Relaxed surfaces of ScO6Ti8 (P2/c)

Miller indices refer to the conventional cell with roughly a = 12.3 Å, b = 5.9 Å, c = 5.1 Å, beta = 98.2°. A slab's termination, or an adsorbate's site, needn't be the most stable one. Unless it was free, the lattice is the bulk crystal's, which may come from another functional.

A (100) slab (24 O, 4 Sc and 32 Ti atoms), relaxed in r2SCAN:
60
Lattice="5.1071 0 0 0 11.7695 0 0 0 27.1408" pbc="T T F"
Sc 1.345 6.73 7.74
Sc 3.899 10.924 7.74
O 3.069 0.598 8.785
O 0.515 5.287 8.785
O 0.463 2.169 8.936
O 3.017 3.716 8.936
O 2.948 6.669 8.851
O 0.522 8.059 8.889
O 3.076 9.595 8.889
O 0.395 10.986 8.851
Ti 2.178 2.208 9.789
Ti 4.732 3.677 9.789
Ti 4.749 0.766 10.044
Ti 2.196 5.119 10.044
Ti 4.69 6.627 10.08
Ti 2.212 8.142 10.117
Ti 4.765 9.513 10.117
Ti 2.136 11.027 10.08
Ti 1.324 0.734 12.249
Ti 3.842 2.222 12.189
Ti 1.289 3.662 12.189
Ti 3.878 5.151 12.249
Ti 1.328 6.635 12.287
Ti 3.883 8.091 12.332
Ti 1.33 9.564 12.332
Ti 3.881 11.019 12.287
O 3.022 0.734 13.55
O 0.453 2.208 13.516
O 3.006 3.677 13.516
O 0.469 5.151 13.55
O 3.019 6.618 13.591
O 0.481 8.093 13.625
O 3.035 9.562 13.625
O 0.465 11.036 13.591
Ti 2.157 2.206 14.809
Ti 4.711 3.679 14.809
Ti 4.713 0.751 14.853
Ti 2.16 5.134 14.853
Ti 4.717 6.619 14.892
Ti 2.163 11.036 14.892
Ti 2.199 8.107 14.952
Ti 4.752 9.547 14.952
Ti 3.829 2.257 17.023
Ti 1.276 3.628 17.023
Ti 1.351 0.743 17.061
Ti 3.905 5.142 17.061
Ti 1.292 6.651 17.097
Ti 3.845 11.003 17.097
Ti 3.863 8.092 17.352
Ti 1.309 9.562 17.352
O 0.471 8.053 18.205
O 3.024 9.601 18.205
O 3.093 0.784 18.29
O 0.411 2.175 18.252
O 2.965 3.71 18.252
O 0.539 5.101 18.29
O 2.972 6.483 18.356
O 0.418 11.172 18.356
Sc 4.696 0.846 19.401
Sc 2.142 5.039 19.401

A (100) slab (12 O, 2 Sc and 16 Ti atoms), relaxed in r2SCAN with the first 12 atoms held:
30
Lattice="5.1071 0 0 0 5.8847 0 0 0 25.8425" pbc="T T F"
Ti 1.321 0.74 12.252
Ti 3.867 2.211 12.264
Ti 1.313 3.674 12.264
Ti 3.875 5.145 12.252
O 3.02 0.733 13.57
O 0.467 2.205 13.57
O 3.02 3.68 13.57
O 0.467 5.152 13.57
Ti 4.72 0.74 14.889
Ti 2.174 2.211 14.876
Ti 4.728 3.674 14.876
Ti 2.166 5.145 14.889
Sc 1.267 0.912 7.555
Sc 3.821 4.973 7.555
O 2.971 0.65 8.7
O 0.417 5.234 8.7
O 0.49 2.201 8.815
O 3.044 3.684 8.815
Ti 4.676 0.763 10.029
Ti 2.196 2.231 10.007
Ti 4.749 3.654 10.007
Ti 2.123 5.122 10.029
Ti 1.315 0.735 17.272
Ti 3.869 2.206 17.275
Ti 1.316 3.679 17.275
Ti 3.869 5.15 17.272
O 3.016 0.736 18.132
O 0.461 2.207 18.131
O 3.015 3.678 18.131
O 0.462 5.149 18.132

A (101) slab (36 O, 6 Sc and 48 Ti atoms), relaxed in r2SCAN:
90
Lattice="5.8847 0 0 0 13.9674 0 0 0 26.5381" pbc="T T F"
O 3.846 1.377 7.44
O 2.212 10.129 7.512
O 5.161 10.129 7.547
O 0.604 4.773 7.56
O 3.748 4.759 7.593
Ti 2.188 6.033 7.563
Ti 5.128 6.217 7.567
Ti 0.751 11.612 7.639
Ti 3.686 11.576 7.631
Sc 5.062 3.081 7.698
Ti 2.299 0.24 7.909
O 0.673 1.539 7.886
Ti 0.733 8.645 7.868
Ti 3.68 8.642 7.865
Ti 5.167 0.05 8.024
O 5.207 3.38 9.721
Ti 3.639 4.85 9.731
Ti 0.757 4.929 9.721
O 2.186 0.237 9.845
Ti 2.22 10.338 9.778
Ti 5.153 10.368 9.792
O 2.173 3.473 9.928
O 0.732 8.815 9.92
O 3.689 8.813 9.921
O 5.244 0.274 10.045
Sc 0.915 1.87 9.968
Ti 2.21 7.262 10.023
Ti 5.144 7.26 10.049
Ti 3.652 12.754 10.092
Ti 0.785 12.694 10.157
Ti 5.119 3.709 11.936
O 0.65 2.168 12.03
Ti 2.238 3.645 11.98
Ti 3.679 9.141 12.026
Ti 0.747 9.162 12.031
O 2.203 7.595 12.148
O 3.726 12.946 12.116
Sc 4.959 0.609 12.169
O 3.716 2.239 12.168
O 5.154 7.594 12.153
Ti 0.735 6.033 12.276
Ti 3.667 6.043 12.266
Ti 2.25 11.543 12.331
O 0.668 13.028 12.284
Ti 5.137 11.481 12.376
Ti 3.634 2.424 14.207
Ti 0.748 2.487 14.162
O 5.216 0.939 14.254
Ti 2.217 7.924 14.272
Ti 5.149 7.935 14.263
O 2.159 1.021 14.422
O 0.731 6.373 14.385
O 3.681 6.372 14.39
O 2.169 11.728 14.37
Sc 0.926 13.359 14.369
Ti 2.205 4.826 14.512
Ti 5.138 4.806 14.507
O 5.234 11.799 14.508
Ti 0.766 10.258 14.603
Ti 3.647 10.322 14.558
Ti 2.232 1.213 16.447
Ti 5.099 1.274 16.381
Ti 0.741 6.708 16.489
Ti 3.675 6.705 16.515
O 0.641 13.693 16.493
O 2.196 5.154 16.617
O 5.153 5.152 16.618
O 3.712 10.494 16.61
Sc 4.97 12.098 16.571
Ti 0.731 3.599 16.746
O 3.699 13.731 16.693
Ti 3.664 3.629 16.76
Ti 5.128 9.038 16.817
Ti 2.245 9.118 16.807
O 0.678 10.587 16.818
Ti 0.718 13.917 18.514
Ti 3.586 13.727 18.629
Ti 2.205 5.326 18.674
Ti 5.151 5.322 18.67
O 5.212 12.429 18.652
Sc 0.823 10.887 18.84
Ti 2.198 2.392 18.908
Ti 5.134 2.355 18.899
O 2.137 9.209 18.945
O 0.724 3.838 18.991
O 3.673 3.839 19.026
Ti 0.757 7.75 18.971
Ti 3.697 7.934 18.975
O 5.28 9.194 18.978
O 2.039 12.59 19.098

A (32-1) slab (60 O, 10 Sc and 80 Ti atoms), relaxed in r2SCAN:
150
Lattice="11.7881 0 0 -0.0839 14.0221 0 0 0 24.3776" pbc="T T F"
O 4.982 1.116 7.624
O 0.696 6.31 7.606
O 3.651 6.316 7.609
O 6.584 6.316 7.576
O 9.538 6.31 7.567
Ti 0.746 10.241 7.612
Ti 3.59 10.264 7.621
Ti 6.517 10.361 7.57
Ti 9.613 10.352 7.564
O 8.07 11.423 7.59
O 4.993 11.689 7.623
O 11.136 11.67 7.589
O 2.181 11.88 7.591
O 2.204 0.859 7.689
Ti 2.18 4.846 7.712
Ti 11.002 4.846 7.695
Ti 5.127 4.864 7.711
Ti 8.071 4.86 7.708
Sc 0.624 13.376 7.766
O 11.167 0.972 7.932
O 8.056 1.186 7.864
Ti 2.164 7.802 7.923
Ti 5.119 7.803 7.916
Ti 8.065 7.77 7.928
Ti 11.009 7.796 7.919
Sc 3.761 13.434 7.865
Ti 9.595 2.326 7.979
Ti 6.49 2.246 8.053
Ti 0.765 2.443 8.054
Ti 3.575 2.381 8.143
Ti 8.077 11.546 9.678
Ti 0.689 6.113 9.843
Ti 9.531 6.141 9.829
Ti 2.152 11.581 9.779
Ti 5.159 11.575 9.758
Ti 10.964 11.557 9.751
O 3.665 12.971 9.808
O 0.621 13.1 9.799
Sc 8.033 0.512 9.854
Ti 3.631 6.096 9.86
Ti 6.587 6.114 9.851
O 6.639 12.968 9.89
O 9.529 13.123 9.899
O 9.568 2.139 9.97
O 0.641 2.314 9.997
O 2.168 7.641 9.984
O 5.098 7.643 9.972
O 11.023 7.649 9.98
O 8.052 7.657 9.981
O 6.676 2.177 10.081
O 3.62 2.319 10.079
Ti 0.699 9.199 10.094
Ti 3.633 9.203 10.089
Ti 6.579 9.198 10.067
Ti 9.544 9.193 10.069
Sc 11.137 0.707 10.159
Ti 2.118 3.736 10.243
Ti 5.128 3.746 10.174
Ti 8.09 3.761 10.18
Ti 10.984 3.765 10.245
Ti 3.646 12.793 11.907
O 8.051 0.297 12.014
Ti 0.738 12.813 11.965
Ti 6.538 12.775 11.955
Ti 9.513 12.788 11.99
O 11.099 0.168 12.113
O 5.171 0.361 12.15
Sc 3.589 1.794 12.077
Ti 2.162 7.312 12.094
Ti 5.112 7.328 12.072
Ti 8.05 7.322 12.069
Ti 10.996 7.312 12.076
O 2.299 0.201 12.166
O 5.13 3.37 12.228
O 8.002 3.53 12.212
O 0.688 8.873 12.2
O 3.633 8.873 12.198
O 6.584 8.88 12.179
O 9.529 8.88 12.178
Sc 6.712 1.937 12.3
O 10.99 3.563 12.265
Ti 2.166 10.431 12.309
Ti 5.105 10.425 12.305
Ti 8.055 10.441 12.284
Ti 11.009 10.441 12.302
O 2.25 3.434 12.364
Ti 9.479 4.94 12.412
Ti 0.703 4.965 12.387
Ti 3.679 4.978 12.423
Ti 6.571 4.96 12.471
Ti 8.099 14.017 14.135
Ti 11.021 13.988 14.132
Sc 10.951 3.024 14.219
Ti 2.127 13.992 14.197
Ti 5.088 14.007 14.203
O 6.68 1.411 14.298
O 3.624 1.554 14.296
Ti 6.583 8.55 14.289
Ti 0.672 8.56 14.309
Ti 3.638 8.555 14.311
Ti 9.518 8.554 14.284
O 9.659 1.417 14.38
O 0.732 1.592 14.407
O 2.165 10.096 14.397
O 5.119 10.11 14.406
O 8.048 10.112 14.394
O 10.982 10.104 14.398
Sc 2.267 3.219 14.524
O 0.688 4.63 14.478
O 3.577 4.785 14.487
Ti 0.685 11.612 14.548
Ti 3.63 11.639 14.526
Ti 9.528 11.64 14.535
Ti 6.586 11.657 14.517
O 9.596 4.653 14.579
O 6.552 4.782 14.57
Ti 5.057 6.179 14.619
Ti 8.065 6.172 14.599
Ti 11.041 6.196 14.626
Ti 2.14 6.207 14.699
Ti 6.725 1.35 16.234
Ti 9.536 1.287 16.323
Ti 3.811 1.485 16.324
Ti 0.706 1.405 16.398
O 10.922 2.759 16.446
Ti 2.152 9.983 16.45
O 2.244 2.545 16.514
Sc 6.456 4.319 16.513
Ti 5.097 9.95 16.462
Ti 8.053 9.951 16.455
Ti 10.995 9.957 16.459
Sc 9.593 4.377 16.612
O 8.097 2.872 16.689
Ti 2.146 12.893 16.67
Ti 5.089 12.889 16.667
Ti 8.037 12.907 16.666
Ti 11.002 12.907 16.683
O 5.319 2.615 16.754
O 8.036 5.873 16.786
O 5.224 6.064 16.755
O 10.868 6.083 16.789
O 2.147 6.33 16.787
Ti 0.604 7.401 16.814
Ti 3.7 7.392 16.807
Ti 6.627 7.489 16.757
Ti 9.471 7.512 16.766
O 0.679 11.443 16.811
O 3.633 11.437 16.802
O 6.566 11.437 16.768
O 9.521 11.443 16.771

A (201) slab (36 O, 6 Sc and 48 Ti atoms), relaxed in r2SCAN:
90
Lattice="5.8847 0 0 0 17.0259 0 0 0 27.2156" pbc="T T F"
O 0.744 9.962 7.622
O 3.687 9.951 7.612
Ti 2.219 11.09 7.884
Ti 5.155 11.091 7.891
Ti 0.742 13.398 8.918
Ti 3.685 13.399 8.914
O 2.209 14.878 8.925
O 5.163 14.877 8.942
Sc 0.713 6.477 9.077
O 5.21 7.82 9.321
O 2.164 7.787 9.355
Ti 0.749 16.247 9.433
Ti 3.684 16.211 9.416
Ti 3.677 9.175 9.511
Ti 0.751 9.315 9.601
O 3.792 2.779 10.14
Ti 5.145 1.389 10.412
Ti 2.257 1.599 10.354
O 0.642 2.838 10.642
Ti 2.221 11.439 10.581
Ti 5.146 11.431 10.587
Sc 4.94 4.354 10.824
O 0.734 12.947 10.928
O 3.687 12.946 10.93
O 0.653 5.964 11.031
O 3.717 5.978 11.213
Ti 2.215 14.455 11.166
Ti 5.148 14.479 11.183
Ti 2.242 7.413 11.41
Ti 5.107 7.494 11.431
Ti 3.632 16.676 12.104
O 2.17 1.122 12.234
Ti 0.776 16.608 12.16
O 5.227 1.114 12.412
Ti 0.742 9.638 12.392
Ti 3.671 9.644 12.358
Sc 0.903 2.696 12.723
O 2.206 11.176 12.717
O 5.152 11.175 12.705
O 5.212 4.192 12.912
Ti 0.74 12.726 13.023
Ti 3.672 12.708 13.026
O 2.175 4.231 13.093
Ti 0.751 5.713 13.205
Ti 3.64 5.642 13.25
Ti 2.244 14.934 13.965
Ti 5.134 14.863 14.011
O 3.71 16.344 14.122
Ti 2.212 7.868 14.19
Ti 5.145 7.85 14.193
O 0.672 16.384 14.303
Sc 4.982 0.854 14.493
O 0.733 9.401 14.511
O 3.679 9.4 14.499
O 0.658 2.436 14.804
Ti 5.143 10.938 14.824
Ti 2.213 10.932 14.858
O 3.715 2.427 14.982
Ti 2.253 3.899 15.111
Ti 5.109 3.968 15.056
Ti 0.777 13.081 15.785
Ti 3.642 13.162 15.806
Ti 0.737 6.096 16.033
Ti 3.669 6.121 16.049
O 2.168 14.598 16.002
O 5.231 14.612 16.185
O 2.198 7.629 16.285
O 5.151 7.628 16.288
Sc 0.945 16.222 16.391
O 5.243 0.712 16.573
Ti 0.739 9.145 16.629
Ti 3.664 9.136 16.635
Ti 0.739 2.161 16.804
Ti 3.627 1.95 16.862
O 2.092 0.771 17.076
Ti 5.134 11.261 17.614
Ti 2.207 11.401 17.705
Ti 5.136 4.329 17.783
Ti 2.201 4.365 17.8
O 0.675 12.756 17.895
O 3.72 12.789 17.861
Sc 5.172 14.099 18.138
O 0.722 5.699 18.274
O 3.675 5.697 18.291
Ti 2.2 7.176 18.302
Ti 5.143 7.177 18.298
Ti 0.73 9.485 19.324
Ti 3.666 9.486 19.331
O 2.197 10.624 19.604
O 5.141 10.614 19.593
